Relaxed crystal structures

WMoCl6 (P1), relaxed in r2SCAN+rVV10:
{"group": "P1", "cell": {"a": 5.749, "b": 5.753, "c": 6.749, "alpha": 67.79, "beta": 66.39, "gamma": 64.39}, "sites": [["W", "1a", 0, 0, 0], ["Mo", "1a", 0.2779, 0.2782, 0.0003], ["Cl", "1a", 0.0635, 0.387, 0.7244], ["Cl", "1a", 0.2115, 0.8878, 0.2757], ["Cl", "1a", 0.3754, 0.7071, 0.7781], ["Cl", "1a", 0.5659, 0.2303, 0.2238], ["Cl", "1a", 0.7177, 0.0424, 0.7782], ["Cl", "1a", 0.8979, 0.5779, 0.2206]]}

MoCl3 (P-1), relaxed in r2SCAN+rVV10:
{"group": "P-1", "cell": {"a": 5.819, "b": 5.825, "c": 6.769, "alpha": 66.72, "beta": 65.73, "gamma": 63.74}, "sites": [["Mo", "2i", 0.1449, 0.1452, 0.0001], ["Cl", "2i", 0.0724, 0.7518, 0.271], ["Cl", "2i", 0.2399, 0.5684, 0.7756], ["Cl", "2i", 0.4234, 0.0908, 0.2257]]}

CsMoCl4 (Cmcm), relaxed in r2SCAN+rVV10:
{"group": "Cmcm", "cell": {"a": 4.906, "b": 15.895, "c": 9.682}, "sites": [["Mo", "4a", 0, 0, 0], ["Cl", "4b", 0.5, 0, 0], ["Cl", "4c", 0, 0.0234, 0.25], ["Cl", "8f", 0, 0.1518, 0.9805], ["Cs", "4c", 0.5, 0.1847, 0.25]]}
